Relaxed structures: amorphous Sb27In19Se54

A learned potential made each cell by melting and quenching, and DFT then relaxed it at 0 K.

A cell of the glass, with its volume free (19 In, 27 Sb and 54 Se atoms), relaxed in r2SCAN+rVV10:
100
Lattice="14.3739 0 0 0 14.3739 0 0 0 14.3739" pbc="T T T"
Sb 6.131 1.71 0.063
Sb 11.694 3.4 0.148
In 4.672 11.993 0.239
Sb 8.916 9.686 0.435
Se 11.819 6.008 0.627
Sb 5.703 7.374 0.698
Se 11.142 0.467 0.806
Sb 13.743 0.125 0.918
Se 3.834 2.2 1.047
Se 2.369 12.743 1.3
Se 0.064 2.629 1.422
Sb 1.647 6.525 1.43
Se 10.041 11.756 1.616
Se 2.942 8.721 1.854
Se 13.409 9.387 2.005
Se 6.715 5.422 2.089
Se 6.474 0.049 2.435
In 1.241 10.618 2.548
Se 5.603 10.991 2.525
Se 10.175 8.063 2.643
In 4.774 3.851 2.812
Se 9.749 3.084 3.222
In 7.909 12.269 3.195
Se 13.223 13.161 3.287
In 11.167 0.654 3.433
Se 2.59 5.118 3.47
Sb 11.43 10.232 3.497
In 3.977 13.002 3.575
Sb 7.817 8.234 3.875
Se 2.436 0.923 4.027
In 0.591 3.188 3.998
Se 13.1 5.316 3.994
In 7.739 1.572 4.162
Se 9.275 13.912 4.933
Se 1.99 11.564 4.95
Se 5.831 3.042 5.133
Se 8.53 10.409 5.086
Se 1.597 8.005 5.247
Se 12.709 1.815 5.309
Sb 11.207 3.974 5.34
Sb 0.532 13.726 5.442
Se 8.526 6.36 5.564
Se 5.359 13.467 5.839
Se 12.28 8.406 6.176
Se 5.26 9.081 6.159
In 3.809 1.459 6.276
Sb 14.11 6.511 6.259
Se 1.702 3.683 6.396
Se 4.582 5.45 6.774
Se 13.019 11.89 6.817
Sb 3.254 7.713 7.246
Sb 10.329 7.15 7.331
In 3.854 12.467 7.692
Se 9.993 1.427 7.826
Sb 6.719 7.718 7.837
Se 2.115 0.052 7.897
Sb 8.949 9.581 7.926
In 11.519 13.648 7.999
Sb 0.067 2.581 8.15
Se 12.591 4.503 8.112
Se 2.255 10.469 8.404
Se 5.328 2.031 8.528
Sb 5.12 4.536 9.173
In 0.07 11.858 9.171
Se 9.652 12.381 9.36
Se 8.358 4.562 9.502
Sb 1.128 6.489 9.543
Sb 8.317 0.227 9.568
In 10.731 3.274 9.743
Se 13.431 14.262 9.664
Sb 2.077 3.85 9.916
Se 5.214 12.682 9.931
Se 5.249 8.486 10
Se 13.09 9.835 10.349
Se 9.368 8.657 10.387
In 4.19 0.79 10.818
In 3.622 10.688 10.766
Sb 12.957 6.159 10.895
In 10.595 10.784 11.52
Se 1.52 12.148 11.648
Se 9.396 1.036 11.728
In 7.998 3.299 11.72
In 7.071 9.318 11.735
Sb 12.896 3.333 11.797
Sb 2.152 7.666 12.007
Se 5.444 3.035 12.106
In 13.466 0.369 12.267
Se 1.883 1.012 12.334
Sb 1.371 3.515 12.711
Sb 14.15 10.48 12.678
Se 8.263 11.448 12.791
Sb 10.241 6.38 13.003
Se 7.443 7.047 13.081
Se 14.231 6.961 13.089
Se 4.668 9.905 13.09
Se 12.29 12.283 13.073
Se 5.605 13.925 13.109
Se 11.085 9.002 13.596
Sb 3.6 5.727 13.738
Se 9.104 4.068 13.978

A cell of the glass, with its volume free (19 In, 27 Sb and 54 Se atoms), relaxed in r2SCAN+rVV10:
100
Lattice="14.4112 0 0 0 14.4112 0 0 0 14.4112" pbc="T T T"
Sb 13.842 0.256 0.14
Se 8.755 8.453 0.785
Sb 2.299 0.437 0.919
Se 1.867 3.278 0.896
Se 1.831 12.01 1.009
Sb 7.515 3.242 1.216
Sb 6.932 13.071 1.307
Se 12.587 9.872 1.516
Se 0.487 6.518 1.984
In 3.882 10.814 2.037
Se 11.33 6.003 2.111
In 10.175 10.984 2.279
Se 6.796 5.461 2.358
Se 4.542 8.299 2.433
Se 5.051 14.354 2.593
In 14.211 11.673 2.699
Sb 13.31 14.383 3.009
Sb 9.684 2.592 3.109
In 9.042 7.063 3.183
Se 7.263 11.205 3.169
Sb 12.985 7.796 3.345
Sb 1.055 3.327 3.37
Se 1.738 0.743 3.499
Se 10.697 13.276 3.501
In 2.434 7.149 3.552
Se 3.349 4.495 3.861
Se 0.92 9.644 4.097
Se 10.38 9.287 4.337
Sb 5.879 2.375 4.37
Se 8.189 1.047 4.615
Se 3.735 11.493 4.568
Se 9.444 4.575 4.768
In 5.136 9.059 5.028
Sb 5.976 12.786 4.982
Se 7.275 7.44 5.219
Sb 11.866 3.753 5.608
Sb 11.61 12.211 5.777
Se 0.234 12.682 5.756
Se 12.986 5.981 5.932
Se 4.497 1.032 6.009
Se 3.084 7.639 6.081
In 8.543 9.535 6.276
Se 0.692 2.396 6.417
Se 6.288 4.296 6.466
In 3.75 5.089 6.48
Se 12.052 0.244 6.601
Sb 1.018 10.358 6.644
Se 6.202 10.679 6.863
Se 13.121 9.273 7.219
Se 9.39 12.043 7.183
Sb 9.794 0.997 7.544
In 0.944 0.069 7.588
Se 10.738 3.407 7.965
Se 2.998 13.005 8.122
In 5.801 2.357 8.16
Sb 1.714 4.005 8.171
Se 9.966 8.381 8.246
Sb 14.237 7.188 8.481
Sb 6.352 7.952 8.887
Se 6.474 14.325 8.971
Se 4.241 6.539 9.523
In 10.088 10.747 9.488
Se 3.565 2.75 9.595
Sb 8.719 6.335 9.569
In 3.958 0.067 9.936
Se 14.22 0.151 9.928
Sb 0.031 11.849 9.925
Se 10.105 14.269 9.994
Sb 13.378 3.283 10.137
Se 7.262 3.471 10.261
Sb 12.158 5.962 10.257
Se 0.526 8.806 10.41
Se 4.427 10.629 10.384
Se 7.974 11.451 10.778
In 7.934 1.019 10.862
In 3.032 8.436 10.868
Se 12.133 11.234 11.071
Sb 6.661 9.335 11.436
Se 9.022 7.577 11.802
Sb 11.92 14.384 11.971
Se 11.633 2.628 12.067
Sb 1.114 3.018 12.093
Se 1.689 5.56 12.135
Se 0.955 11.886 12.353
Se 4.125 0.104 12.472
In 3.622 11.961 12.535
In 5.477 3.292 12.563
Se 5.387 6.319 12.605
Se 12.826 6.454 12.724
In 14.042 9.296 13.212
Se 7.736 0.636 13.414
Se 2.68 8.728 13.508
Se 8.876 4.468 13.733
In 10.568 6.702 14.026
Sb 3.216 6.275 14.128
Sb 13.644 3.134 14.232
Se 9.598 11.761 14.231
Sb 10.084 14.305 14.308
In 7.209 6.528 14.362
Se 5.497 11.232 14.398

A cell of the glass, with its volume free (19 In, 27 Sb and 54 Se atoms), relaxed in r2SCAN+rVV10:
100
Lattice="14.3539 0 0 0 14.3539 0 0 0 14.3539" pbc="T T T"
In 11.781 2.9 0.147
Se 13.041 0.534 0.273
Se 3.299 10.442 0.673
In 0.936 8.934 0.853
Sb 10.805 9.394 1.036
Sb 6.648 1.181 1.123
Se 12.743 7.602 1.092
Sb 8.561 7.495 1.208
Se 2.219 2.801 1.388
In 10.626 13.499 1.449
Se 4.679 13.864 1.84
Se 14.009 11.206 1.941
Se 5.073 6.939 1.982
Sb 2.069 12.522 2.237
In 14.345 1.649 2.257
Se 12.836 3.85 2.406
Se 6.767 10.374 2.627
Se 5.716 3.005 2.711
Sb 2.766 5.969 2.81
In 4.216 9.495 2.948
Se 8.27 14.201 3.244
Se 8.95 3.988 3.275
In 3.526 1.444 3.405
Se 1.799 8.287 3.498
Sb 10.644 10.777 3.572
Se 1.167 0.16 4.033
Se 11.809 0.343 3.972
In 5.982 12.794 4.002
In 11.104 2.811 4.136
Se 3.385 11.572 4.428
Sb 8.185 9.664 4.716
Sb 8.186 5.966 4.822
Se 12.858 7.163 4.823
In 7.34 2.097 4.867
Sb 0.778 4.17 5.342
Sb 12.788 9.699 5.307
Sb 9.851 13.419 5.317
Sb 4.301 5.673 5.36
Se 3.145 3.134 5.517
Se 5.164 0.473 5.586
Se 5.362 8.335 6.134
Se 7.418 11.729 6.072
In 10.694 6.583 6.168
Se 11.47 3.915 6.43
Sb 1.866 6.486 6.737
Se 8.961 0.99 6.821
Se 7.348 4.55 6.814
Se 14.312 2.559 7.147
Se 11.098 9.349 7.271
Se 13.047 13.542 7.341
Se 2.173 13.687 7.264
In 3.834 10.452 7.391
Se 0.71 10.244 7.82
Sb 4.684 13.463 8.065
Sb 9.46 3.645 8.303
Sb 5.534 7.054 8.409
In 1.989 1.729 8.558
Sb 13.242 5.482 8.633
In 10.739 13.944 8.582
Se 2.343 4.907 8.79
Se 10.582 6.042 8.872
Sb 0.405 12.552 9.02
In 12.974 9.325 9.191
Se 4.487 1.509 9.365
Se 7.718 8.264 9.36
Sb 6.93 10.784 9.373
Se 3.707 8.532 9.607
Se 7.43 0.231 10.404
Se 10.897 1.75 10.389
In 13.011 3.298 10.414
Se 12.247 11.562 10.372
Se 3.624 12.221 10.41
Se 13.855 7.236 10.55
Se 0.242 1.207 10.57
Se 7.811 4.468 10.636
Sb 9.091 12.493 10.58
Sb 2.442 6.481 10.903
Se 10.557 8.322 11.556
In 8.625 2.222 11.809
Se 2.71 3.549 11.766
Sb 5.287 10.688 11.755
In 4.862 14.348 11.762
In 8.454 6.766 11.856
Se 5.061 6.05 11.997
Se 0.606 9.823 12.684
Se 13.197 4.418 12.874
Sb 11.99 10.892 12.896
Sb 1.149 1.866 13.112
Se 5.867 2.277 13.112
In 11.901 6.734 13.08
Se 9.85 12.446 13.223
Se 2.634 14.18 13.207
Se 6.122 12.548 13.297
Se 7.322 8.554 13.529
Sb 4.149 4.236 13.772
Sb 0.102 12.149 13.793
Sb 4.335 7.962 13.879
Se 9.613 5.588 14.149
Se 2.018 6.605 14.187
Se 9.403 1.903 14.301

A cell of the glass, with its volume free (19 In, 27 Sb and 54 Se atoms), relaxed in r2SCAN+rVV10:
100
Lattice="14.3688 0 0 0 14.3688 0 0 0 14.3688" pbc="T T T"
Se 4.804 6.127 0.006
Se 10.578 10.255 0.02
Sb 7.234 11.945 0.076
Se 1.198 5.49 0.563
Se 13.253 2.182 0.834
Se 9.865 13.957 0.759
Sb 11.444 4.478 0.945
Se 9.164 6.32 0.917
Se 14.074 8.648 1.036
Se 13.882 12.479 0.971
Se 7.379 2.974 1.223
Sb 5.926 8.114 1.347
Sb 4.048 13.668 1.333
In 3.553 4.474 1.8
Sb 13.674 6.307 2.2
Se 3.593 8.651 2.331
In 11.673 12.864 2.345
Sb 10.612 8.807 2.622
Sb 5.355 2.402 2.729
Se 8.338 10.041 2.66
Se 5.924 12.449 2.685
In 9.255 1.328 2.757
In 0.076 10.539 2.843
In 8.171 4.827 3.014
Se 10.51 3.689 3.415
Se 6.272 6.562 3.583
Sb 0.289 3.672 3.681
In 4.308 10.704 3.741
Se 1.047 1.159 3.784
Se 2.152 12.246 3.758
Se 11.896 10.756 3.92
Se 11.505 0.384 4.116
Se 2.534 4.835 4.289
In 7.315 0.412 4.541
In 7.57 8.655 4.802
Se 6.505 3.268 4.877
Se 1.167 9.062 4.87
Se 9.941 7.673 5.069
In 3.825 7.323 5.385
Se 8.464 12.294 5.538
Sb 13.315 7.91 5.617
Se 5.497 9.814 5.879
Sb 14.03 1.029 5.97
Se 13.5 3.586 5.993
Se 5.208 14.21 6.15
Sb 3.881 2.18 6.175
In 1.75 11.408 6.311
Sb 10.504 13.634 6.531
Se 9.399 4.803 6.733
Se 8.763 1.17 6.806
Se 13.607 12.002 6.804
Se 5.68 5.961 7.265
Sb 0.827 6.436 7.326
Se 1.803 1.004 7.536
Sb 12.871 9.747 7.84
In 7.205 13.076 7.855
Sb 10.383 6.825 8.035
Sb 3.405 12.836 8.252
Se 8.381 8.499 8.389
Sb 5.169 3.413 8.567
Sb 1.261 9.02 8.592
Sb 9.068 3.195 8.747
Sb 3.669 5.917 8.946
Se 5.449 11.198 8.874
Se 9.625 12.26 8.939
Se 11.426 2.092 9.018
Se 13.541 5.552 9.146
In 13.737 13.859 9.459
Sb 1.535 3.191 9.775
Sb 7.104 6.689 9.762
Se 6.876 0.382 9.985
Se 1.728 12.085 10.181
Se 3.719 1.723 10.257
Se 9.898 5.384 10.333
Se 4.826 7.599 10.567
Se 11.634 9.332 10.87
Sb 9.239 13.852 10.927
In 13.429 7.415 11.031
Sb 11.924 3.742 11.079
Se 1.347 8.57 11.111
In 5.594 12.637 11.155
Se 0.034 1.828 11.461
Se 2.218 4.943 11.66
Se 6.781 3.707 11.832
Se 8.036 11.682 11.858
Se 12.198 13.059 12.016
Sb 3.002 13.369 12.1
In 4.282 3.385 12.28
Se 7.743 7.895 12.268
Se 10.138 2.634 12.646
In 10.31 8.068 12.774
Se 12.227 6.248 13.051
Sb 12.905 10.792 13.311
In 7.302 5.559 13.536
Se 5.286 10.287 13.532
In 11.729 0.772 13.584
In 0.81 3.199 13.621
Se 5.965 14.195 13.946
Sb 3.002 11.339 14.188
Se 3.168 2.246 14.366

A cell of the glass, with its volume free (19 In, 27 Sb and 54 Se atoms), relaxed in r2SCAN+rVV10:
100
Lattice="14.31 0 0 0 14.31 0 0 0 14.31" pbc="T T T"
In 3.397 14.208 0.045
Sb 1.995 3.216 0.296
Se 5.768 0.803 0.372
Se 9.245 1.898 0.512
Se 4.955 5.27 0.799
In 4.762 9.919 0.926
In 0.995 10.181 0.905
In 8.339 8.585 0.986
Sb 9.487 4.433 1.125
Sb 11.648 12.086 1.11
In 12.188 7.681 1.165
Sb 13.797 4.209 1.62
Sb 2.685 6.359 1.617
Se 12.743 14.207 2.059
Se 1.937 0.104 2.2
Se 13.095 10.18 2.356
Se 2.74 8.934 2.471
In 6.39 13.867 2.464
Se 8.866 13.01 2.601
In 10.533 1.108 2.731
Se 14.008 6.608 2.707
Se 6.255 8.18 2.655
Se 10.081 7.828 2.796
Se 5 11.711 2.974
Se 6.718 3.781 3.061
Se 10.887 3.806 3.182
Sb 2.75 2.273 3.48
Se 0.255 2.999 3.844
Se 3.12 5.555 4.066
Sb 1.411 12.042 4.116
Sb 6.63 10.05 4.494
Sb 5.68 5.675 4.63
Se 6.431 0.457 5.037
Sb 9.351 6.244 5.044
Se 11.622 11.982 5.038
Sb 8.639 13.129 5.211
Sb 7.6 2.843 5.337
Sb 14.225 14.284 5.338
Se 10.284 0.765 5.426
Sb 12.478 9.569 5.438
Sb 3.797 12.743 5.525
Se 0.797 9.928 5.679
Sb 12.233 6.191 5.946
Se 4.814 9.151 6.037
Sb 2.449 1.156 6.147
Se 9.014 8.65 6.127
Se 12.145 3.629 6.527
Se 5.478 3.822 6.511
In 0.632 3.505 6.711
Se 0.886 6.13 6.725
Sb 11.452 12.494 7.649
Se 8.839 5.099 7.736
Se 13.94 13.382 7.823
Se 3.101 12.053 7.971
Se 12.27 9.988 8.101
Se 7.691 11.635 8.162
In 0.694 10.685 8.26
In 5.334 10.283 8.416
In 8.486 7.639 8.477
Sb 11.404 5.289 8.582
Se 4.902 1.047 8.684
Sb 7.933 1.116 8.95
Se 10.591 1.452 8.929
In 1.457 6.317 9.214
Se 2.4 8.78 9.25
Se 0.815 2.484 9.397
Se 3.795 5.2 9.486
Se 6.198 7.97 9.649
Sb 7.215 3.758 10.016
Se 10.576 7.898 10.02
In 3.878 13.485 10.131
In 3.439 2.701 10.152
Se 13.624 6.18 10.706
Sb 8.269 11.551 10.684
Se 0.685 11.665 10.763
Se 10.817 12.311 10.825
Se 4.921 11.265 11.004
In 13.903 0.173 11.095
Sb 11.183 2.197 11.271
In 14.306 3.833 11.496
Se 9.261 4.026 11.596
Sb 7.449 14.219 11.554
In 2.527 9.885 11.699
Se 2.489 0.533 11.9
Se 5.494 2.877 12.015
Sb 12.926 10.224 12.002
In 6.588 9.023 12.09
In 10.12 6.905 12.337
Sb 4.776 5.427 12.436
Sb 10.082 14.225 12.729
Se 2.152 5.086 12.761
Se 4.186 8.3 13.083
Se 0.448 8.593 13.173
Se 7.698 6.866 13.33
Se 14.082 2.173 13.532
Se 13.485 12.232 13.596
Se 10.842 9.204 13.728
Se 11.615 5.399 13.904
Se 2.916 11.595 14.029
Se 7.166 10.699 14.149
